Relaxed structures: R-3m Ba3As2O8(0001) on R-3m Ba3V2O8(0001)

1 cell of Ba3As2O8(0001) on 1 of Ba3V2O8(0001), with [2-1-10] along [1-210]; the film is strained by +0.0% and +0.0% in the plane and +0.3% along its normal. The learned potential PET-MAD placed the film on the substrate, for up to three pairs of terminations. DFT then relaxed up to 6 Å on each side of the interface, with the rest of the substrate held and the rest of the film rigid, and the same atoms of each slab alone.

The interface (6 As, 18 Ba, 48 O and 6 V atoms), relaxed in r2SCAN+rVV10:
78
Lattice="5.7508 0 0 -2.8754 4.9803 0 0 0 53.76" pbc="T T F"
Ba -2.87 4.979 6.589
O 2.853 0.064 7.037
O 4.268 2.442 7.047
O 1.503 2.477 7.051
V 2.876 1.658 7.638
Ba 0.001 3.327 9.128
O 2.874 4.974 9.055
O 2.877 1.642 9.35
V 0 0 10.765
O 0 1.615 11.332
O -1.476 4.173 11.332
O 1.476 4.173 11.332
Ba 2.875 1.66 11.906
Ba 0 3.32 13.538
O 1.399 0.808 14.112
O 4.352 0.808 14.112
O 2.875 3.365 14.112
V 0 0 14.695
O 0 3.32 16.14
Ba 2.875 1.66 16.27
O 0 0 16.399
V 0 3.32 17.844
O -1.399 2.512 18.427
O 1.399 2.512 18.427
O 0 4.936 18.427
Ba 0 0 19.002
Ba 2.875 1.66 20.633
O 0 1.705 21.207
O -1.399 4.128 21.207
O 1.399 4.128 21.207
V 0 3.32 21.785
O 2.876 1.656 23.231
Ba 0.001 0.002 23.36
O 0 3.318 23.483
V 2.877 1.659 24.929
O 1.479 0.857 25.509
O 4.271 0.85 25.509
O 2.88 3.272 25.507
Ba 0.002 3.32 26.089
Ba -2.873 4.979 27.729
O 2.876 0.064 28.292
O 1.497 2.458 28.295
O 4.26 2.455 28.293
As 2.878 1.658 28.872
O -2.869 4.974 30.314
Ba 0 3.322 30.436
O 2.881 1.654 30.557
As -2.872 4.978 31.999
O -0.021 1.594 32.572
O -1.479 4.201 32.576
O 1.508 4.16 32.574
Ba 2.879 1.659 33.152
Ba 0.003 3.319 34.783
O 4.311 0.664 35.368
O 1.302 0.917 35.368
O 3.025 3.395 35.37
As -2.872 4.979 35.962
O 0.005 3.32 37.371
Ba 2.879 1.658 37.513
O 0.004 0 37.655
As 0.004 3.319 39.064
O -1.295 2.4 39.656
O 1.448 2.653 39.657
O -0.144 4.902 39.658
Ba -2.872 4.979 40.243
Ba 2.879 1.659 41.874
O 0.15 1.735 42.461
O -1.44 3.984 42.459
O 1.302 4.237 42.459
As 0.004 3.319 43.027
O 2.886 1.655 44.434
Ba 0.004 0 44.645
O 0.005 3.319 44.718
As 2.88 1.658 46.13
O 4.227 0.824 46.73
O 1.481 0.91 46.724
O 2.925 3.243 46.724
Ba 0.009 3.318 47.171

The strained slab of R-3m Ba3As2O8(0001) alone (6 As, 9 Ba and 24 O atoms), relaxed in r2SCAN+rVV10:
39
Lattice="5.7508 0 0 -2.8754 4.9803 0 0 0 33.6" pbc="T T F"
Ba -2.87 4.978 7.159
O 2.847 0.077 7.564
O 4.267 2.425 7.574
O 1.523 2.481 7.578
As 2.88 1.658 8.168
O -2.868 4.969 9.608
Ba 0.002 3.327 9.673
O 2.883 1.645 9.861
As -2.871 4.978 11.3
O -0.019 1.598 11.851
O -1.475 4.2 11.859
O 1.508 4.16 11.857
Ba 2.88 1.659 12.432
Ba 0.005 3.319 14.063
O 4.312 0.664 14.649
O 1.304 0.917 14.649
O 3.026 3.395 14.65
As -2.87 4.979 15.242
O 0.006 3.32 16.651
Ba 2.88 1.658 16.793
O 0.006 0 16.935
As 0.005 3.319 18.345
O -1.293 2.4 18.936
O 1.45 2.653 18.938
O -0.142 4.902 18.938
Ba -2.87 4.979 19.523
Ba 2.88 1.659 21.154
O 0.151 1.735 21.741
O -1.439 3.985 21.739
O 1.304 4.237 21.739
As 0.005 3.319 22.307
O 2.887 1.655 23.714
Ba 0.005 0 23.925
O 0.007 3.319 23.998
As 2.881 1.658 25.41
O 4.229 0.824 26.01
O 1.483 0.91 26.004
O 2.927 3.243 26.005
Ba 0.011 3.318 26.452
